Relaxed crystal structures

YAgS2 (P212121), relaxed in r2SCAN:
{"group": "P2_12_12_1", "cell": {"a": 4.081, "b": 6.597, "c": 13.211}, "sites": [["Ag", "4a", -0.0079, 0.2014, 0.3818], ["Y", "4a", 0.2489, 0.7054, 0.37], ["S", "4a", 0.2475, 0.5944, 0.7273], ["S", "4a", 0.25, 0.9826, 0.5261]]}

YCuS2 (P21/c), relaxed in r2SCAN:
{"group": "P2_1/c", "cell": {"a": 6.382, "b": 6.987, "c": 6.725, "beta": 97.47}, "sites": [["Y", "4e", 0.3063, 0.0495, 0.1975], ["Cu", "4e", 0.0846, 0.6564, 0.055], ["S", "4e", 0.0883, 0.3847, 0.2803], ["S", "4e", 0.5749, 0.2731, -0.0033]]}

AcCuSe2 (P21/c), relaxed in r2SCAN:
{"group": "P2_1/c", "cell": {"a": 7.031, "b": 7.809, "c": 7.391, "beta": 97.54}, "sites": [["Ac", "4e", 0.3099, 0.0526, 0.1988], ["Cu", "4e", 0.0657, 0.6577, 0.0461], ["Se", "4e", 0.0881, 0.3838, 0.2746], ["Se", "4e", 0.5975, 0.2765, -0.0014]]}

AcCuS2 (Pnma), relaxed in r2SCAN:
{"group": "Pnma", "cell": {"a": 7.025, "b": 4.041, "c": 12.666}, "sites": [["Ac", "4c", 0.182, 0.75, 0.1348], ["Cu", "4c", 0.7404, 0.25, 0.1266], ["S", "4c", 0.7787, 0.75, 0.0399], ["S", "4c", 0.4633, 0.25, 0.2293]]}

AcCuS2 (Cmc21), relaxed in r2SCAN:
{"group": "Cmc2_1", "cell": {"a": 4.033, "b": 12.889, "c": 6.827}, "sites": [["Ac", "4a", 0, 0.3807, 0.185], ["Cu", "4a", 0, 0.8758, 0.729], ["S", "4a", 0, 0.2891, 0.748], ["S", "4a", 0, 0.9875, 0.4553]]}

AcCuS2 (P21/c), relaxed in r2SCAN:
{"group": "P2_1/c", "cell": {"a": 6.789, "b": 7.565, "c": 7.203, "beta": 98.01}, "sites": [["Ac", "4e", 0.3027, 0.0664, 0.1999], ["Cu", "4e", 0.1768, 0.6566, 0.2266], ["S", "4e", 0.085, 0.3769, 0.3017], ["S", "4e", 0.6114, 0.2724, 0.0017]]}
